Relaxed crystal structures

Zn3NiS5 (P-6m2), relaxed in r2SCAN+rVV10:
{"group": "P-6m2", "cell": {"a": 3.715, "c": 13.684}, "sites": [["Zn", "1a", 0, 0, 0], ["Zn", "2h", "1/3", "2/3", 0.2679], ["Ni", "1b", 0, 0, 0.5], ["S", "1f", "2/3", "1/3", 0.5], ["S", "2g", 0, 0, 0.3335], ["S", "2h", "1/3", "2/3", 0.1042]]}

Zn3NiS5 (Cmc21), relaxed in r2SCAN+rVV10:
{"group": "Cmc2_1", "cell": {"a": 3.706, "b": 29.113, "c": 6.05}, "sites": [["Ni", "4a", 0, 0.2093, 0], ["Zn", "4a", 0, 0.6456, 0.5454], ["Zn", "4a", 0, 0.5819, 0.0198], ["Zn", "4a", 0, 0.0344, 0.5266], ["S", "4a", 0, 0.2413, 0.6098], ["S", "4a", 0, 0.1849, 0.3948], ["S", "4a", 0, 0.6579, 0.915], ["S", "4a", 0, 0.5736, 0.4006], ["S", "4a", 0, 0.0405, 0.9044]]}

Zn3NiS5 (Pmn21), relaxed in r2SCAN+rVV10:
{"group": "Pmn2_1", "cell": {"a": 3.723, "b": 57.753, "c": 6.127}, "sites": [["Ni", "2a", 0.5, 0.0187, 0.9646], ["Ni", "2a", 0, 0.0581, 0.3041], ["Ni", "2a", 0.5, 0.096, 0.6576], ["Ni", "2a", 0, 0.1362, 0], ["S", "2a", 1, -0.0064, 0.0634], ["S", "2a", 1, 0.0448, 0.9248], ["S", "2a", -0.5, 0.0328, 0.3336], ["S", "2a", 0, 0.0699, 0.6829], ["S", "2a", 0.5, 0.0841, 0.277], ["S", "2a", 0.5, 0.1094, 1.0355], ["S", "2a", 0, 0.1207, 0.6315], ["S", "2a", 0, 0.1469, 0.3935], ["S", "2a", 0.5, 0.1619, 0.9166], ["Zn", "2a", 0.5, 0.1668, 0.546], ["Zn", "2a", 0.5, 0.2003, 0.0241], ["S", "2a", 0.5, 0.2031, 0.4027], ["S", "2a", 0, 0.221, 0.907], ["Zn", "2a", 0, 0.2224, 0.5318], ["Zn", "2a", 0, 0.2591, 0.0282], ["S", "2a", 0, 0.2599, 0.4051], ["Zn", "2a", 0.5, 0.2794, 0.5298], ["S", "2a", 0.5, 0.2791, 0.9061], ["Zn", "2a", 0.5, 0.3171, 0.0288], ["S", "2a", 0.5, 0.3172, 0.4055], ["Zn", "2a", 0, 0.3368, 0.5293], ["S", "2a", 0, 0.3369, 0.9059], ["Zn", "2a", 0, 0.3749, 0.0289], ["S", "2a", 0, 0.3747, 0.4056], ["Zn", "2a", 0.5, 0.3944, 0.5292], ["S", "2a", 0.5, 0.3947, 0.9058], ["Zn", "2a", 0.5, 0.4327, 0.029], ["S", "2a", 0.5, 0.4323, 0.4056], ["Zn", "2a", 0, 0.452, 0.5291], ["S", "2a", 0, 0.4524, 0.9057], ["Zn", "2a", 0, 0.4904, 0.029], ["S", "2a", 0, 0.4899, 0.4057]]}

Zn3NiS5 (Pmn21), relaxed in r2SCAN+rVV10:
{"group": "Pmn2_1", "cell": {"a": 3.698, "b": 58.287, "c": 6.051}, "sites": [["Ni", "2a", 0.5, 0.0193, 0.5], ["Ni", "2a", 0, 0.0579, 0.0008], ["Ni", "2a", 0.5, 0.0964, 0.4999], ["Ni", "2a", 0, 0.1361, 0.0015], ["S", "2a", 0.5, 0.0053, 0.8937], ["S", "2a", 0.5, 0.0333, 0.1058], ["S", "2a", 0, 0.0439, 0.606], ["S", "2a", 0, 0.0718, 0.3929], ["S", "2a", 0.5, 0.0825, 0.8956], ["S", "2a", 0.5, 0.1109, 0.1044], ["S", "2a", 0, 0.1205, 0.6118], ["S", "2a", 0, 0.1482, 0.3926], ["S", "2a", 0.5, 0.162, 0.9152], ["Zn", "2a", 0.5, 0.1677, 0.5451], ["Zn", "2a", 0.5, 0.2002, 0.0188], ["S", "2a", 0.5, 0.2036, 0.4003], ["S", "2a", 0, 0.2212, 0.9057], ["Zn", "2a", 0, 0.2229, 0.5279], ["Zn", "2a", 0, 0.2591, 0.0235], ["S", "2a", 0, 0.2601, 0.4033], ["Zn", "2a", 0.5, 0.2797, 0.5256], ["S", "2a", 0.5, 0.2794, 0.9047], ["Zn", "2a", 0.5, 0.3172, 0.0244], ["S", "2a", 0.5, 0.3172, 0.4039], ["Zn", "2a", 0, 0.337, 0.5251], ["S", "2a", 0, 0.3373, 0.9045], ["Zn", "2a", 0, 0.375, 0.0247], ["S", "2a", 0, 0.3746, 0.4042], ["Zn", "2a", 0.5, 0.3945, 0.525], ["S", "2a", 0.5, 0.395, 0.9044], ["Zn", "2a", 0.5, 0.4327, 0.0249], ["S", "2a", 0.5, 0.4321, 0.4043], ["Zn", "2a", 0, 0.452, 0.525], ["S", "2a", 0, 0.4527, 0.9044], ["Zn", "2a", 0, 0.4904, 0.025], ["S", "2a", 0, 0.4897, 0.4044]]}

Zn3NiS5 (P21), relaxed in r2SCAN+rVV10:
{"group": "P2_1", "cell": {"a": 3.653, "b": 5.729, "c": 15.581, "beta": 97.19}, "sites": [["Ni", "2a", 0.7744, 0, 0.0769], ["S", "2a", 0.7666, 0.613, 0.0162], ["S", "2a", 0.8292, 0.3924, 0.1226], ["S", "2a", 0.2883, 0.9192, 0.1832], ["Zn", "2a", 0.3859, 0.5356, 0.2051], ["Zn", "2a", 0.1747, 0.089, 0.3138], ["S", "2a", 0.6699, 0.35, 0.3275], ["S", "2a", 0.2138, 0.8537, 0.4364], ["Zn", "2a", 0.7182, 0.6041, 0.4443]]}

Zn3NiS5 (P21), relaxed in r2SCAN+rVV10:
{"group": "P2_1", "cell": {"a": 3.682, "b": 5.584, "c": 63.2, "beta": 91.68}, "sites": [["Ni", "2a", 0.259, 0.4997, 0.0182], ["Ni", "2a", 0.7783, 0, 0.0545], ["Ni", "2a", 0.2945, 0.4995, 0.0908], ["Ni", "2a", 0.7992, -0.0012, 0.1277], ["S", "2a", 0.2525, 0.891, 0.0049], ["S", "2a", 0.2661, 0.1082, 0.0314], ["S", "2a", 0.7702, 0.6084, 0.0412], ["S", "2a", 0.7838, 0.3905, 0.0677], ["S", "2a", 0.2905, 0.8924, 0.0776], ["S", "2a", 0.2957, 0.1058, 0.1043], ["S", "2a", 0.8065, 0.615, 0.1133], ["S", "2a", 0.8384, 0.3881, 0.1392], ["S", "2a", 0.265, 0.919, 0.1541], ["Zn", "2a", 0.3632, 0.5283, 0.1594], ["Zn", "2a", 0.1104, 0.085, 0.1866], ["S", "2a", 0.6025, 0.3481, 0.1895], ["S", "2a", 0.1037, 0.8527, 0.2172], ["Zn", "2a", 0.6043, 0.6015, 0.2184], ["Zn", "2a", 0.1214, 0.1004, 0.247], ["S", "2a", 0.6216, 0.3531, 0.2478], ["Zn", "2a", 0.6365, 0.6007, 0.2773], ["S", "2a", 0.1363, 0.8542, 0.2769], ["Zn", "2a", 0.1513, 0.1, 0.3067], ["S", "2a", 0.6514, 0.3535, 0.3069], ["Zn", "2a", 0.6665, 0.6004, 0.3366], ["S", "2a", 0.1664, 0.8539, 0.3365], ["Zn", "2a", 0.1815, 0.1002, 0.3662], ["S", "2a", 0.6816, 0.3537, 0.3663], ["Zn", "2a", 0.6967, 0.6003, 0.396], ["S", "2a", 0.1967, 0.8538, 0.396], ["Zn", "2a", 0.2119, 0.1002, 0.4257], ["S", "2a", 0.7119, 0.3537, 0.4257], ["Zn", "2a", 0.7272, 0.6002, 0.4554], ["S", "2a", 0.2271, 0.8538, 0.4554], ["Zn", "2a", 0.2424, 0.1002, 0.4851], ["S", "2a", 0.7424, 0.3537, 0.4851]]}

Zn3NiS5 (P21), relaxed in r2SCAN+rVV10:
{"group": "P2_1", "cell": {"a": 5.486, "b": 5.481, "c": 43.69, "beta": 89.1}, "sites": [["Ni", "2a", 0.4937, -0.0001, 0.0336], ["Ni", "2a", 0.9955, 0.504, 0.0331], ["Ni", "2a", 0.9849, 0, 0.0967], ["Ni", "2a", 0.4887, 0.4931, 0.0988], ["S", "2a", 0.3905, 0.3932, 0.0193], ["S", "2a", 0.1033, 0.8945, 0.0184], ["S", "2a", 0.888, 0.111, 0.0463], ["S", "2a", 0.6008, 0.6081, 0.0472], ["S", "2a", 0.0952, 0.6137, 0.0861], ["S", "2a", 0.3772, 0.0974, 0.0869], ["S", "2a", 0.6157, 0.8897, 0.1142], ["S", "2a", 0.8842, 0.3789, 0.1126], ["S", "2a", 0.4048, 0.4191, 0.1493], ["Zn", "2a", 0.4982, 0.0494, 0.1675], ["Zn", "2a", 0.054, 0.4912, 0.1729], ["S", "2a", 0.7844, 0.2751, 0.2013], ["S", "2a", 0.2689, 0.8105, 0.2008], ["Zn", "2a", 0.036, 0.0542, 0.2331], ["Zn", "2a", 0.5334, 0.5543, 0.2288], ["S", "2a", 0.2852, 0.309, 0.261], ["S", "2a", 0.776, 0.7967, 0.2607], ["Zn", "2a", 0.5268, 0.0519, 0.2906], ["Zn", "2a", 0.0255, 0.5523, 0.2909], ["S", "2a", 0.7731, 0.3009, 0.3207], ["S", "2a", 0.2717, 0.8036, 0.3206], ["Zn", "2a", 0.0189, 0.0523, 0.3507], ["Zn", "2a", 0.5185, 0.5522, 0.3503], ["S", "2a", 0.2653, 0.3028, 0.3804], ["S", "2a", 0.7646, 0.8018, 0.3804], ["Zn", "2a", 0.5113, 0.0522, 0.4103], ["Zn", "2a", 0.0111, 0.5523, 0.4103], ["S", "2a", 0.7575, 0.3022, 0.4402], ["S", "2a", 0.2574, 0.8024, 0.4402], ["Zn", "2a", 0.0038, 0.0523, 0.4701], ["Zn", "2a", 0.5037, 0.5523, 0.4701], ["S", "2a", 0.2501, 0.3023, 0.5]]}

Zn3NiS5 (Cm), relaxed in r2SCAN+rVV10:
{"group": "Cm", "cell": {"a": 6.47, "b": 3.719, "c": 109.954, "beta": 90.02}, "sites": [["Zn", "2a", 0, 0, 0], ["Zn", "2a", 0.0001, 0, 0.1142], ["Zn", "2a", 0.0013, 0, 0.9143], ["Zn", "2a", 0.0033, 0, 0.8287], ["Zn", "2a", 0.0053, 0, 0.7431], ["Zn", "2a", 0.3274, 0, 0.314], ["Zn", "2a", 0.3303, 0, 0.2284], ["Zn", "2a", 0.3327, 0, 0.1428], ["Zn", "2a", 0.334, 0, 0.9429], ["Zn", "2a", 0.3348, 0, 0.0571], ["Zn", "2a", 0.3359, 0, 0.8573], ["Zn", "2a", 0.3379, 0, 0.7717], ["Zn", "2a", 0.3395, 0, 0.686], ["Zn", "2a", 0.6628, 0, 0.2569], ["Zn", "2a", 0.6652, 0, 0.1713], ["Zn", "2a", 0.6675, 0, 0.0857], ["Zn", "2a", 0.6666, 0, 0.9714], ["Zn", "2a", 0.6678, 0, 0.0286], ["Zn", "2a", 0.6686, 0, 0.8858], ["Zn", "2a", 0.6706, 0, 0.8002], ["Zn", "2a", 0.6718, 0, 0.3426], ["Zn", "2a", 0.6727, 0, 0.7146], ["Zn", "2a", 0.9953, 0, 0.2855], ["Zn", "2a", 0.9978, 0, 0.1999], ["Ni", "2a", 0.2478, 0, 0.3809], ["Ni", "2a", 0.2987, 0, 0.4981], ["Ni", "2a", 0.3167, 0, 0.6156], ["Ni", "2a", 0.6268, 0, 0.4589], ["Ni", "2a", 0.6424, 0, 0.5765], ["Ni", "2a", 0.9574, 0, 0.4197], ["Ni", "2a", 0.9706, 0, 0.5373], ["Ni", "2a", 0.9998, 0, 0.6552], ["S", "2a", 0.0002, 0, 0.0932], ["S", "2a", 0.0014, 0, 0.8934], ["S", "2a", 0.0033, 0, 0.8077], ["S", "2a", 0.0038, 0, 0.3499], ["S", "2a", 0.0054, 0, 0.7221], ["S", "2a", 0.2879, 0, 0.4299], ["S", "2a", 0.2952, 0, 0.4487], ["S", "2a", 0.3021, 0, 0.5475], ["S", "2a", 0.3105, 0, 0.5663], ["S", "2a", 0.328, 0, 0.293], ["S", "2a", 0.3305, 0, 0.2074], ["S", "2a", 0.3328, 0, 0.1218], ["S", "2a", 0.334, 0, 0.9219], ["S", "2a", 0.3352, 0, 0.0361], ["S", "2a", 0.3355, 0, 0.6651], ["S", "2a", 0.336, 0, 0.8363], ["S", "2a", 0.338, 0, 0.7507], ["S", "2a", 0.5945, 0, 0.3907], ["S", "2a", 0.6242, 0, 0.4095], ["S", "2a", 0.6304, 0, 0.5083], ["S", "2a", 0.6388, 0, 0.5271], ["S", "2a", 0.6474, 0, 0.6259], ["S", "2a", 0.6601, 0, 0.3215], ["S", "2a", 0.6606, 0, 0.6447], ["S", "2a", 0.663, 0, 0.2359], ["S", "2a", 0.6654, 0, 0.1503], ["S", "2a", 0.6674, 0, 0.0076], ["S", "2a", 0.6667, 0, 0.9504], ["S", "2a", 0.6675, 0, 0.0647], ["S", "2a", 0.6687, 0, 0.8648], ["S", "2a", 0.6707, 0, 0.7792], ["S", "2a", 0.6724, 0, 0.6936], ["S", "2a", 0.911, 0, 0.3706], ["S", "2a", 0.9586, 0, 0.4691], ["S", "2a", 0.9669, 0, 0.4879], ["S", "2a", 0.9738, 0, 0.5867], ["S", "2a", 0.9836, 0, 0.6055], ["S", "2a", 0.9955, 0, 0.2645], ["S", "2a", 0.9979, 0, 0.1789], ["S", "2a", 0.9994, 0, 0.979]]}

Zn3NiS5 (Pmn21), relaxed in r2SCAN+rVV10:
{"group": "Pmn2_1", "cell": {"a": 3.687, "b": 63.605, "c": 5.534}, "sites": [["Zn", "2a", 0, 0.0148, 0.0001], ["Zn", "2a", 0, 0.0741, 0.0001], ["Zn", "2a", 0, 0.1334, 0.0001], ["Zn", "2a", 0, 0.1927, 0.0002], ["Zn", "2a", 0, 0.252, 0.0002], ["Zn", "2a", 0, 0.3115, 0.0011], ["Zn", "2a", 0, 0.6595, 0.0114], ["Zn", "2a", 0, 0.7187, 0.9991], ["Zn", "2a", 0, 0.7778, 0], ["Zn", "2a", 0, 0.837, 0.0001], ["Zn", "2a", 0, 0.8963, 0.0001], ["Zn", "2a", 0, 0.9555, 0.0001], ["Ni", "2a", 0, 0.3761, 0.1158], ["Ni", "2a", 0, 0.4459, 0.1264], ["Ni", "2a", 0, 0.5184, 0.1269], ["Ni", "2a", 0, 0.5904, 0.1253], ["S", "2a", 0, 0.0445, 0.2461], ["S", "2a", 0, 0.1037, 0.2461], ["S", "2a", 0, 0.163, 0.246], ["S", "2a", 0, 0.2223, 0.2459], ["S", "2a", 0, 0.2817, 0.246], ["S", "2a", 0, 0.3413, 0.2411], ["S", "2a", 0, 0.3622, 0.745], ["S", "2a", 0, 0.3875, 0.5093], ["S", "2a", 0, 0.4325, 0.7391], ["S", "2a", 0, 0.4589, 0.5207], ["S", "2a", 0, 0.5049, 0.7385], ["S", "2a", 0, 0.5313, 0.521], ["S", "2a", 0, 0.5771, 0.7357], ["S", "2a", 0, 0.6042, 0.5227], ["S", "2a", 0, 0.6894, 0.2488], ["S", "2a", 0, 0.7482, 0.2462], ["S", "2a", 0, 0.8074, 0.2461], ["S", "2a", 0, 0.8667, 0.2461], ["S", "2a", 0, 0.9259, 0.2461], ["S", "2a", 0, 0.9852, 0.2461]]}

Zn3NiS5 (Pmn21), relaxed in r2SCAN+rVV10:
{"group": "Pmn2_1", "cell": {"a": 3.682, "b": 31.792, "c": 5.534}, "sites": [["Zn", "2a", 0, 0.0298, 0], ["Zn", "2a", 0, 0.1485, 0], ["Zn", "2a", 0, 0.2676, 0.001], ["Zn", "2a", 0, 0.6744, 0.0114], ["Zn", "2a", 0, 0.7929, 0.999], ["Zn", "2a", 0, 0.9112, 0.9999], ["Ni", "2a", 0, 0.3968, 0.1155], ["Ni", "2a", 0, 0.5359, 0.1241], ["S", "2a", 0, 0.0891, 0.2455], ["S", "2a", 0, 0.2079, 0.2455], ["S", "2a", 0, 0.3272, 0.2407], ["S", "2a", 0, 0.369, 0.7447], ["S", "2a", 0, 0.4196, 0.5087], ["S", "2a", 0, 0.5096, 0.7358], ["S", "2a", 0, 0.5637, 0.522], ["S", "2a", 0, 0.7342, 0.2483], ["S", "2a", 0, 0.8519, 0.2458], ["S", "2a", 0, 0.9704, 0.2456]]}
